Relaxed structures from a DFT study of CH3 adsorbed on bare Rh(111)

They can include metastable forms and reference structures, such as a clean host or a free molecule. Learned potentials proposed many of the starting structures, and made any amorphous part.

A slab (CH3Rh64), relaxed in r2SCAN+rVV10 with the first 32 atoms held:
68
Lattice="10.7142 0 0 -5.3571 9.2788 0 0 0 23" pbc="T T F"
Rh 0 1.546 5
Rh 2.679 1.546 5
Rh 5.357 1.546 5
Rh 8.036 1.546 5
Rh -1.339 3.866 5
Rh 1.339 3.866 5
Rh 4.018 3.866 5
Rh 6.696 3.866 5
Rh -2.679 6.186 5
Rh 0 6.186 5
Rh 2.679 6.186 5
Rh 5.357 6.186 5
Rh -4.018 8.506 5
Rh -1.339 8.506 5
Rh 1.339 8.506 5
Rh 4.018 8.506 5
Rh 1.339 0.773 7.187
Rh 4.018 0.773 7.187
Rh 6.696 0.773 7.187
Rh 9.375 0.773 7.187
Rh 0 3.093 7.187
Rh 2.679 3.093 7.187
Rh 5.357 3.093 7.187
Rh 8.036 3.093 7.187
Rh -1.339 5.413 7.187
Rh 1.339 5.413 7.187
Rh 4.018 5.413 7.187
Rh 6.696 5.413 7.187
Rh -2.679 7.732 7.187
Rh 0 7.732 7.187
Rh 2.679 7.732 7.187
Rh 5.357 7.732 7.187
Rh 10.709 0.003 9.336
Rh -1.341 2.328 9.338
Rh 1.332 2.328 9.339
Rh 4.012 2.322 9.336
Rh 6.692 2.322 9.335
Rh -2.678 4.644 9.334
Rh 2.671 4.644 9.334
Rh 5.353 4.643 9.336
Rh -0.004 4.653 9.349
Rh -4.016 6.961 9.339
Rh 1.325 6.955 9.349
Rh 4.007 6.962 9.339
Rh -2.679 9.276 9.339
Rh -0.004 9.276 9.334
Rh 2.67 9.276 9.338
Rh -1.334 6.956 9.351
Rh -0.008 1.548 11.491
Rh 2.67 1.552 11.49
Rh 5.35 1.554 11.488
Rh 8.029 1.55 11.492
Rh -1.352 3.865 11.487
Rh 1.337 3.864 11.489
Rh 4.013 3.869 11.489
Rh 6.687 3.868 11.488
Rh -2.698 6.191 11.489
Rh 2.679 6.189 11.489
Rh 5.348 6.19 11.491
Rh -4.031 8.513 11.492
Rh -1.353 8.52 11.489
Rh 1.333 8.517 11.487
Rh 4.013 8.512 11.491
Rh -0.008 6.19 11.614
C -0.053 6.217 13.681
H -0.932 5.668 14.028
H -0.1 7.253 14.026
H 0.857 5.74 14.051

A slab (CH3Rh64), relaxed in rev-vdW-DF2 with the first 32 atoms held:
68
Lattice="10.7806 0 0 -5.3903 9.3363 0 0 0 23.1426" pbc="T T F"
Rh 0 1.556 5.031
Rh 2.696 1.556 5.031
Rh 5.39 1.556 5.031
Rh 8.086 1.556 5.031
Rh -1.347 3.89 5.031
Rh 1.347 3.89 5.031
Rh 4.043 3.89 5.031
Rh 6.737 3.89 5.031
Rh -2.696 6.224 5.031
Rh 0 6.224 5.031
Rh 2.696 6.224 5.031
Rh 5.39 6.224 5.031
Rh -4.043 8.559 5.031
Rh -1.347 8.559 5.031
Rh 1.347 8.559 5.031
Rh 4.043 8.559 5.031
Rh 1.347 0.778 7.232
Rh 4.043 0.778 7.232
Rh 6.737 0.778 7.232
Rh 9.433 0.778 7.232
Rh 0 3.112 7.232
Rh 2.696 3.112 7.232
Rh 5.39 3.112 7.232
Rh 8.086 3.112 7.232
Rh -1.347 5.447 7.232
Rh 1.347 5.447 7.232
Rh 4.043 5.447 7.232
Rh 6.738 5.447 7.232
Rh -2.696 7.78 7.232
Rh 0 7.78 7.232
Rh 2.696 7.78 7.232
Rh 5.39 7.78 7.232
Rh 2.691 0.003 9.395
Rh 5.384 0.002 9.396
Rh 8.08 0.003 9.395
Rh 10.776 0.003 9.396
Rh -1.352 2.347 9.414
Rh 1.34 2.339 9.395
Rh 4.037 2.337 9.396
Rh 6.733 2.339 9.396
Rh -0.008 4.673 9.397
Rh 2.687 4.672 9.396
Rh 5.385 4.67 9.395
Rh 8.081 4.673 9.399
Rh -4.038 6.999 9.411
Rh -1.354 7.004 9.399
Rh 1.334 7 9.415
Rh 4.038 7.005 9.396
Rh -0.006 1.556 11.562
Rh 2.686 1.56 11.561
Rh 5.385 1.559 11.562
Rh 8.077 1.556 11.56
Rh -1.353 3.877 11.6
Rh 1.37 3.877 11.559
Rh 4.035 3.897 11.561
Rh 6.7 3.878 11.558
Rh -2.72 6.239 11.608
Rh 0.009 6.236 11.6
Rh 2.693 6.229 11.562
Rh 5.378 6.228 11.562
Rh -4.052 8.566 11.562
Rh -1.356 8.597 11.558
Rh 1.344 8.566 11.561
Rh 4.037 8.562 11.563
C -1.368 5.458 13.221
H -1.365 4.42 13.654
H -2.26 5.973 13.67
H -0.468 5.974 13.653

A slab (CH3Rh64), relaxed in vdW-DF2 with the first 32 atoms held:
68
Lattice="11.1738 0 0 -5.5869 9.6768 0 0 0 23.9867" pbc="T T F"
Rh 0 1.612 5.214
Rh 2.794 1.612 5.214
Rh 5.587 1.612 5.214
Rh 8.381 1.612 5.214
Rh -1.396 4.032 5.214
Rh 1.396 4.032 5.214
Rh 4.19 4.032 5.214
Rh 6.983 4.032 5.214
Rh -2.794 6.451 5.214
Rh 0 6.451 5.214
Rh 2.794 6.451 5.214
Rh 5.587 6.451 5.214
Rh -4.19 8.871 5.214
Rh -1.396 8.871 5.214
Rh 1.396 8.871 5.214
Rh 4.19 8.871 5.214
Rh 1.396 0.806 7.495
Rh 4.19 0.806 7.495
Rh 6.983 0.806 7.495
Rh 9.777 0.806 7.495
Rh 0 3.226 7.495
Rh 2.794 3.226 7.495
Rh 5.587 3.226 7.495
Rh 8.381 3.226 7.495
Rh -1.396 5.645 7.495
Rh 1.396 5.645 7.495
Rh 4.19 5.645 7.495
Rh 6.983 5.645 7.495
Rh -2.794 8.064 7.495
Rh 0 8.064 7.495
Rh 2.794 8.064 7.495
Rh 5.587 8.064 7.495
Rh 8.375 0.003 9.734
Rh 1.39 2.421 9.734
Rh 4.186 2.422 9.734
Rh 6.982 2.429 9.737
Rh 9.768 2.429 9.737
Rh -0.011 4.844 9.732
Rh 2.788 4.843 9.734
Rh 5.589 4.844 9.732
Rh 1.384 7.261 9.738
Rh 4.192 7.261 9.738
Rh -2.797 9.672 9.732
Rh -0.009 9.673 9.737
Rh 5.585 9.673 9.738
Rh -2.798 4.858 9.752
Rh -4.182 7.253 9.752
Rh -1.417 7.252 9.752
Rh -0.008 1.618 11.983
Rh 2.786 1.621 11.98
Rh 5.581 1.616 11.987
Rh 8.373 1.614 11.982
Rh -1.397 4.032 11.979
Rh 1.391 4.035 11.98
Rh 4.18 4.034 11.98
Rh 6.97 4.035 11.976
Rh 0 6.452 11.979
Rh 2.785 6.456 11.983
Rh 5.57 6.454 11.978
Rh -4.201 8.883 11.978
Rh -1.406 8.881 11.976
Rh 1.392 8.876 11.982
Rh 4.178 8.877 11.984
Rh -2.801 6.455 12.194
C -2.818 6.465 14.325
H -2.819 5.43 14.666
H -3.716 6.984 14.658
H -1.922 6.984 14.665

A slab (CH3Rh64), relaxed in RPBE with the first 32 atoms held:
68
Lattice="10.8985 0 0 -5.4492 9.4384 0 0 0 23.3956" pbc="T T F"
Rh 0 1.573 5.086
Rh 2.725 1.573 5.086
Rh 5.449 1.573 5.086
Rh 8.174 1.573 5.086
Rh -1.362 3.933 5.086
Rh 1.362 3.933 5.086
Rh 4.087 3.933 5.086
Rh 6.811 3.933 5.086
Rh -2.725 6.292 5.086
Rh 0 6.292 5.086
Rh 2.725 6.292 5.086
Rh 5.449 6.292 5.086
Rh -4.087 8.652 5.086
Rh -1.362 8.652 5.086
Rh 1.362 8.652 5.086
Rh 4.087 8.652 5.086
Rh 1.362 0.786 7.311
Rh 4.087 0.786 7.311
Rh 6.811 0.786 7.311
Rh 9.536 0.786 7.311
Rh 0 3.146 7.311
Rh 2.725 3.146 7.311
Rh 5.449 3.146 7.311
Rh 8.174 3.146 7.311
Rh -1.362 5.506 7.311
Rh 1.362 5.506 7.311
Rh 4.087 5.506 7.311
Rh 6.811 5.506 7.311
Rh -2.725 7.865 7.311
Rh 0 7.865 7.311
Rh 2.725 7.865 7.311
Rh 5.449 7.865 7.311
Rh 2.721 0.003 9.494
Rh 5.443 0.001 9.495
Rh 8.169 0.003 9.494
Rh 10.894 0.002 9.495
Rh -1.367 2.375 9.516
Rh 1.355 2.365 9.494
Rh 4.082 2.362 9.494
Rh 6.808 2.364 9.495
Rh -0.008 4.724 9.497
Rh 2.716 4.723 9.494
Rh 5.445 4.721 9.494
Rh 8.17 4.724 9.499
Rh -4.081 7.075 9.512
Rh -1.369 7.08 9.499
Rh 1.347 7.075 9.517
Rh 4.083 7.081 9.495
Rh -0.005 1.573 11.683
Rh 2.715 1.577 11.682
Rh 5.444 1.576 11.683
Rh 8.165 1.571 11.682
Rh -1.369 3.922 11.727
Rh 1.386 3.919 11.679
Rh 4.079 3.939 11.682
Rh 6.772 3.92 11.678
Rh -2.746 6.304 11.736
Rh 0.006 6.303 11.727
Rh 2.722 6.297 11.683
Rh 5.438 6.296 11.684
Rh -4.096 8.66 11.684
Rh -1.371 8.693 11.678
Rh 1.359 8.66 11.682
Rh 4.082 8.655 11.684
C -1.391 5.522 13.398
H -1.386 4.487 13.823
H -2.278 6.034 13.845
H -0.492 6.036 13.823

A slab (Rh64), relaxed in rev-vdW-DF2 with the first 32 atoms held:
64
Lattice="10.7806 0 0 -5.3903 9.3363 0 0 0 23.1426" pbc="T T F"
Rh 0 1.556 5.031
Rh 2.696 1.556 5.031
Rh 5.39 1.556 5.031
Rh 8.086 1.556 5.031
Rh -1.347 3.89 5.031
Rh 1.347 3.89 5.031
Rh 4.043 3.89 5.031
Rh 6.737 3.89 5.031
Rh -2.696 6.224 5.031
Rh 0 6.224 5.031
Rh 2.696 6.224 5.031
Rh 5.39 6.224 5.031
Rh -4.043 8.559 5.031
Rh -1.347 8.559 5.031
Rh 1.347 8.559 5.031
Rh 4.043 8.559 5.031
Rh 1.347 0.778 7.232
Rh 4.043 0.778 7.232
Rh 6.737 0.778 7.232
Rh 9.433 0.778 7.232
Rh 0 3.112 7.232
Rh 2.696 3.112 7.232
Rh 5.39 3.112 7.232
Rh 8.086 3.112 7.232
Rh -1.347 5.447 7.232
Rh 1.347 5.447 7.232
Rh 4.043 5.447 7.232
Rh 6.738 5.447 7.232
Rh -2.696 7.78 7.232
Rh 0 7.78 7.232
Rh 2.696 7.78 7.232
Rh 5.39 7.78 7.232
Rh 2.69 0.003 9.396
Rh 5.385 0.003 9.396
Rh 8.08 0.003 9.396
Rh 10.775 0.003 9.396
Rh 1.342 2.337 9.396
Rh 4.037 2.337 9.396
Rh 6.732 2.337 9.396
Rh 9.428 2.337 9.396
Rh -0.006 4.671 9.396
Rh 2.69 4.671 9.396
Rh 5.385 4.671 9.396
Rh 8.08 4.671 9.396
Rh -1.353 7.006 9.396
Rh 1.342 7.006 9.396
Rh 4.037 7.005 9.397
Rh 6.732 7.005 9.397
Rh -0.008 1.56 11.563
Rh 2.687 1.561 11.563
Rh 5.382 1.56 11.563
Rh 8.078 1.56 11.563
Rh -1.355 3.895 11.563
Rh 1.34 3.894 11.563
Rh 4.035 3.894 11.563
Rh 6.73 3.895 11.563
Rh -2.703 6.229 11.563
Rh -0.008 6.229 11.563
Rh 2.688 6.229 11.563
Rh 5.382 6.229 11.563
Rh -4.051 8.563 11.563
Rh -1.355 8.563 11.563
Rh 1.34 8.563 11.563
Rh 4.035 8.563 11.563

A slab (Rh64), relaxed in RPBE with the first 32 atoms held:
64
Lattice="10.8985 0 0 -5.4492 9.4384 0 0 0 23.3956" pbc="T T F"
Rh 0 1.573 5.086
Rh 2.725 1.573 5.086
Rh 5.449 1.573 5.086
Rh 8.174 1.573 5.086
Rh -1.362 3.933 5.086
Rh 1.362 3.933 5.086
Rh 4.087 3.933 5.086
Rh 6.811 3.933 5.086
Rh -2.725 6.292 5.086
Rh 0 6.292 5.086
Rh 2.725 6.292 5.086
Rh 5.449 6.292 5.086
Rh -4.087 8.652 5.086
Rh -1.362 8.652 5.086
Rh 1.362 8.652 5.086
Rh 4.087 8.652 5.086
Rh 1.362 0.786 7.311
Rh 4.087 0.786 7.311
Rh 6.811 0.786 7.311
Rh 9.536 0.786 7.311
Rh 0 3.146 7.311
Rh 2.725 3.146 7.311
Rh 5.449 3.146 7.311
Rh 8.174 3.146 7.311
Rh -1.362 5.506 7.311
Rh 1.362 5.506 7.311
Rh 4.087 5.506 7.311
Rh 6.811 5.506 7.311
Rh -2.725 7.865 7.311
Rh 0 7.865 7.311
Rh 2.725 7.865 7.311
Rh 5.449 7.865 7.311
Rh 2.721 0.002 9.498
Rh 5.446 0.002 9.498
Rh 8.171 0.002 9.498
Rh 10.895 0.002 9.498
Rh 1.359 2.361 9.498
Rh 4.084 2.361 9.498
Rh 6.808 2.361 9.498
Rh 9.533 2.361 9.498
Rh -0.003 4.721 9.498
Rh 2.722 4.721 9.498
Rh 5.446 4.721 9.498
Rh 8.17 4.721 9.498
Rh -1.366 7.081 9.498
Rh 1.359 7.081 9.498
Rh 4.084 7.08 9.498
Rh 6.808 7.08 9.498
Rh -0.005 1.576 11.689
Rh 2.719 1.576 11.689
Rh 5.444 1.576 11.689
Rh 8.169 1.576 11.689
Rh -1.367 3.935 11.689
Rh 1.357 3.935 11.689
Rh 4.082 3.935 11.689
Rh 6.807 3.935 11.689
Rh -2.73 6.295 11.689
Rh -0.005 6.295 11.689
Rh 2.72 6.295 11.689
Rh 5.444 6.295 11.689
Rh -4.092 8.654 11.689
Rh -1.367 8.654 11.689
Rh 1.357 8.654 11.689
Rh 4.082 8.654 11.689

A slab (Rh64), relaxed in vdW-DF2 with the first 32 atoms held:
64
Lattice="11.1738 0 0 -5.5869 9.6768 0 0 0 23.9867" pbc="T T F"
Rh 0 1.612 5.214
Rh 2.794 1.612 5.214
Rh 5.587 1.612 5.214
Rh 8.381 1.612 5.214
Rh -1.396 4.032 5.214
Rh 1.396 4.032 5.214
Rh 4.19 4.032 5.214
Rh 6.983 4.032 5.214
Rh -2.794 6.451 5.214
Rh 0 6.451 5.214
Rh 2.794 6.451 5.214
Rh 5.587 6.451 5.214
Rh -4.19 8.871 5.214
Rh -1.396 8.871 5.214
Rh 1.396 8.871 5.214
Rh 4.19 8.871 5.214
Rh 1.396 0.806 7.495
Rh 4.19 0.806 7.495
Rh 6.983 0.806 7.495
Rh 9.777 0.806 7.495
Rh 0 3.226 7.495
Rh 2.794 3.226 7.495
Rh 5.587 3.226 7.495
Rh 8.381 3.226 7.495
Rh -1.396 5.645 7.495
Rh 1.396 5.645 7.495
Rh 4.19 5.645 7.495
Rh 6.983 5.645 7.495
Rh -2.794 8.064 7.495
Rh 0 8.064 7.495
Rh 2.794 8.064 7.495
Rh 5.587 8.064 7.495
Rh 2.788 0.003 9.736
Rh 5.581 0.003 9.736
Rh 8.375 0.003 9.736
Rh 11.168 0.003 9.737
Rh 1.391 2.422 9.736
Rh 4.184 2.422 9.736
Rh 6.978 2.422 9.736
Rh 9.772 2.422 9.736
Rh -0.006 4.842 9.736
Rh 2.788 4.841 9.736
Rh 5.581 4.841 9.737
Rh 8.375 4.841 9.736
Rh -1.402 7.261 9.736
Rh 1.391 7.261 9.737
Rh 4.185 7.261 9.737
Rh 6.978 7.261 9.736
Rh -0.008 1.617 11.984
Rh 2.786 1.617 11.984
Rh 5.579 1.617 11.984
Rh 8.372 1.617 11.984
Rh -1.405 4.037 11.984
Rh 1.389 4.037 11.984
Rh 4.182 4.036 11.984
Rh 6.976 4.037 11.984
Rh -2.801 6.456 11.984
Rh -0.008 6.456 11.984
Rh 2.786 6.456 11.984
Rh 5.579 6.456 11.984
Rh -4.198 8.875 11.984
Rh -1.405 8.875 11.984
Rh 1.389 8.875 11.984
Rh 4.182 8.875 11.984
